Relaxed surfaces of CaS (Fm-3m)

Miller indices refer to the conventional cell with roughly a = 5.7 Å. A slab's termination, or an adsorbate's site, needn't be the most stable one. Unless it was free, the lattice is the bulk crystal's, which may come from another functional.

A (100) slab (6 Ca and 6 S atoms), relaxed in r2SCAN+rVV10:
12
Lattice="4.0121 0 0 0 4.0121 0 0 0 29.2051" pbc="T T F"
S 0 0 7.481
Ca 2.006 2.006 7.575
Ca 0 0 10.33
S 2.006 2.006 10.355
S 0 0 13.179
Ca 2.006 2.006 13.189
Ca 0 0 16.016
S 2.006 2.006 16.026
S 0 0 18.85
Ca 2.006 2.006 18.875
Ca 0 0 21.63
S 2.006 2.006 21.724

A (310) slab (30 Ca and 30 S atoms), relaxed in r2SCAN+rVV10:
60
Lattice="5.674 0 0 0 17.9429 0 0 0 28.4771" pbc="T T F"
S 2.837 0.202 7.474
Ca 0 0.282 7.622
S 0 11.796 8.335
S 0 2.817 8.446
Ca 2.837 2.744 8.514
Ca 2.837 11.88 8.484
S 2.837 5.404 9.329
S 2.837 14.396 9.333
Ca 0 5.392 9.43
Ca 0 14.305 9.405
S 0 17.057 10.125
Ca 2.837 17.074 10.077
S 0 8.032 10.196
Ca 2.837 7.974 10.296
Ca 0 10.729 10.94
S 2.837 10.732 10.99
Ca 0 1.815 11.125
S 2.837 1.801 11.135
Ca 2.837 4.477 12.039
S 0 13.445 12.012
Ca 2.837 13.475 11.996
S 0 4.478 12.058
Ca 0 7.198 12.884
S 2.837 7.175 12.921
Ca 0 16.15 12.894
S 2.837 16.161 12.874
S 0 9.889 13.734
Ca 2.837 9.886 13.744
S 0 0.894 13.802
Ca 2.837 0.897 13.8
Ca 0 3.571 14.733
S 2.837 3.568 14.743
Ca 0 12.56 14.677
S 2.837 12.563 14.676
S 0 6.282 15.556
Ca 2.837 6.26 15.593
S 0 15.239 15.603
Ca 2.837 15.25 15.583
Ca 0 8.98 16.438
S 2.837 8.98 16.419
S 2.837 0.012 16.466
Ca 0 17.925 16.481
S 0 11.656 17.342
Ca 2.837 11.642 17.352
S 0 2.725 17.487
Ca 2.837 2.728 17.537
Ca 0 5.483 18.181
S 2.837 5.425 18.281
Ca 0 14.326 18.4
S 2.837 14.343 18.352
Ca 2.837 8.066 19.048
S 0 8.053 19.148
S 0 17.004 19.144
Ca 2.837 17.095 19.072
Ca 0 1.577 19.993
S 2.837 10.64 20.031
Ca 0 10.713 19.963
S 2.837 1.661 20.142
Ca 2.837 13.175 20.856
S 0 13.255 21.003

A (310) slab (15 Ca and 15 S atoms), relaxed in r2SCAN+rVV10:
30
Lattice="5.674 0 0 0 8.9714 0 0 0 27.58" pbc="T T F"
S 2.837 0.172 7.451
Ca 0 0.252 7.594
S 0 2.783 8.428
Ca 2.837 2.714 8.504
S 2.837 5.357 9.331
Ca 0 5.324 9.433
S 0 8.067 10.102
Ca 2.837 8.058 10.05
Ca 0 1.798 11.112
S 2.837 1.78 11.122
S 0 4.478 12.047
Ca 2.837 4.489 12.021
S 2.837 7.194 12.85
Ca 0 7.195 12.859
S 0 0.897 13.79
Ca 2.837 0.897 13.79
Ca 0 3.57 14.721
S 2.837 3.571 14.73
S 0 6.288 15.533
Ca 2.837 6.277 15.559
S 2.837 0.014 16.458
Ca 0 8.968 16.468
S 0 2.699 17.478
Ca 2.837 2.707 17.53
Ca 0 5.441 18.147
S 2.837 5.408 18.249
Ca 2.837 8.051 19.076
S 0 7.982 19.152
Ca 0 1.542 19.986
S 2.837 1.622 20.129

A (110) slab (16 Ca and 16 S atoms), relaxed in r2SCAN+rVV10:
32
Lattice="5.674 0 0 0 8.0243 0 0 0 31.0686" pbc="T T F"
S 2.837 0 7.544
Ca 0 0 7.714
S 0 1.984 9.527
S 0 6.041 9.527
Ca 2.837 1.882 9.559
Ca 2.837 6.142 9.559
Ca 0 4.012 11.44
S 2.837 4.012 11.435
Ca 0 0 11.552
S 2.837 0 11.583
S 0 2.026 13.528
Ca 2.837 2.031 13.533
S 0 5.999 13.528
Ca 2.837 5.993 13.533
Ca 0 0 15.527
S 2.837 0 15.527
Ca 0 4.012 15.541
S 2.837 4.012 15.542
S 0 1.987 17.541
Ca 2.837 1.981 17.536
S 0 6.038 17.541
Ca 2.837 6.044 17.536
Ca 0 4.012 19.517
S 2.837 4.012 19.486
Ca 0 0 19.628
S 2.837 0 19.633
S 0 2.029 21.542
Ca 2.837 2.13 21.51
Ca 2.837 5.894 21.51
S 0 5.996 21.542
Ca 0 4.012 23.354
S 2.837 4.012 23.525

A (210) slab (12 Ca and 12 S atoms), relaxed in r2SCAN+rVV10:
24
Lattice="5.674 0 0 -2.837 6.3438 0 0 0 28.9763" pbc="T T F"
S 2.837 0.118 7.481
Ca 0 0.18 7.639
S 0 2.549 8.828
Ca 2.837 2.45 8.888
Ca 0 5.086 9.938
S 2.837 5.067 9.978
Ca 0 1.277 11.343
S 2.837 1.253 11.361
S 0 3.823 12.564
Ca 2.837 3.815 12.577
Ca 0 6.328 13.871
S 2.837 6.336 13.861
S 2.837 2.546 15.116
Ca 0 2.553 15.105
S 0 5.058 16.413
Ca 2.837 5.066 16.399
S 0 1.285 17.615
Ca 2.837 1.261 17.633
Ca 0 3.795 19.038
S 2.837 3.814 18.998
Ca 0 0.087 20.088
S 0 6.333 20.148
Ca 2.837 2.357 21.337
S 0 2.419 21.495
